Computed properties of Ti2S2Se (P-3m1)

The formula and the starting structure were drawn at random, so another structure may well be more stable.

Method
The geometry is from PBE+D3(BJ) (VASP, 450 eV cutoff) under symmetry constraints.

Computing times, on virtual CPUs of a shared server
Method | k-points | One run
PBE+D3(BJ) (VASP) | 13×13×4 | 1.9 min on 1 CPU
One run is the wall time to compute the 5-atom cell from scratch, at fixed geometry with those k-points, plus any analysis of its bands, orbitals and charges, which differs between methods.

The density of states is a broadened average over interpolated bands, and can be 20% or more from the value at the Fermi level itself. The orbitals' densities at the program's own Fermi level add up to more than the PBE+D3(BJ) density of states. Two such values in three are over 10% too low, and some by half. The formation energy's elemental references include the S8 molecule. The k-mesh alone can make changes of about 3% in the density of states, so its trend here is hardly resolved.

Structure
The crystal is trigonal, P-3m1 (No. 164), with a = 3.631 Å, c = 9.611 Å. Its sites are S 2d (2/3, 1/3, 0.151); Ti 2c (0, 0, 0.257); Se 1b (0, 0, 1/2).

Properties
Method | Formation energy (eV/atom) | Volume per atom (Å³) | Density of states at E_F (states/eV per atom)
PBE+D3(BJ) | −0.980 | 21.95 | 0.67

It has no band gap in PBE+D3(BJ), and the states at the Fermi level are mainly Ti d.